Relaxed structures from a DFT study of gaseous In(tBu)2; name: bis(tert-butyl)indium

They can include metastable forms and fragments. An ion may have rearranged or come apart. Learned potentials proposed many of the starting structures.

The neutral form of In(tBu)2 (8 C, 18 H and 1 In atoms, doublet), relaxed in ωB97X-D3(BJ):
27
pbc="F F F"
In -0.631 0.424 -1.167
C -1.218 -2.611 -1.646
C -0.33 -1.746 -0.752
C 1.148 -2.045 -1.024
C -0.659 -1.995 0.723
H -2.29 -2.409 -1.482
H -1.05 -3.687 -1.441
H -1.011 -2.442 -2.716
H 1.821 -1.439 -0.394
H 1.376 -3.109 -0.811
H 1.418 -1.863 -2.078
H -1.711 -1.757 0.96
H -0.022 -1.401 1.399
H -0.503 -3.061 0.982
C -0.895 1.879 1.498
C 0.106 1.896 0.337
C 0.198 3.3 -0.26
C 1.484 1.432 0.818
H -0.575 2.575 2.299
H -1.902 2.198 1.179
H -0.988 0.88 1.956
H 0.552 4.026 0.499
H 0.904 3.342 -1.107
H -0.779 3.655 -0.627
H 2.222 1.401 -0.003
H 1.451 0.43 1.276
H 1.884 2.127 1.584

The cation of In(tBu)2 (8 C, 18 H and 1 In atoms, charge +1, singlet), relaxed in ωB97X-D3(BJ):
27
pbc="F F F"
In 0 -0.002 0
C -2.313 0.176 1.863
C -0.787 0.308 1.952
C -0.188 -0.765 2.87
C -0.375 1.717 2.398
H -2.631 -0.825 1.528
H -2.764 0.928 1.195
H -2.748 0.334 2.865
H -0.458 -1.787 2.558
H -0.581 -0.625 3.892
H 0.911 -0.698 2.936
H 0.719 1.839 2.453
H -0.782 2.504 1.742
H -0.772 1.905 3.411
C 2.316 -0.334 -1.836
C 0.787 -0.309 -1.952
C 0.246 -1.65 -2.464
C 0.313 0.855 -2.831
H 2.752 -0.492 -2.838
H 2.726 0.616 -1.453
H 2.678 -1.154 -1.195
H 0.64 -1.834 -3.479
H 0.561 -2.5 -1.837
H -0.854 -1.66 -2.54
H -0.785 0.902 -2.915
H 0.678 1.831 -2.471
H 0.71 0.72 -3.853

The anion of In(tBu)2 (8 C, 18 H and 1 In atoms, charge -1, singlet), relaxed in ωB97X-D3(BJ):
27
pbc="F F F"
In -1.566 0.385 -0.675
C -0.034 -1.103 1.833
C -0.947 0.092 1.575
C -0.261 1.376 2.041
C -2.238 -0.093 2.372
H 0.94 -1.002 1.326
H -0.485 -2.051 1.482
H 0.179 -1.236 2.922
H 0.703 1.542 1.53
H -0.052 1.364 3.138
H -0.889 2.268 1.85
H -2.938 0.748 2.217
H -2.777 -1.011 2.073
H -2.043 -0.167 3.469
C 0.714 -1.487 -1.844
C 0.48 0.022 -1.777
C 0.323 0.559 -3.198
C 1.68 0.702 -1.123
H 1.606 -1.745 -2.465
H 0.878 -1.928 -0.846
H -0.148 -2.014 -2.297
H 1.23 0.364 -3.82
H -0.538 0.1 -3.717
H 0.151 1.652 -3.208
H 1.535 1.795 -1.031
H 1.878 0.315 -0.11
H 2.616 0.553 -1.716
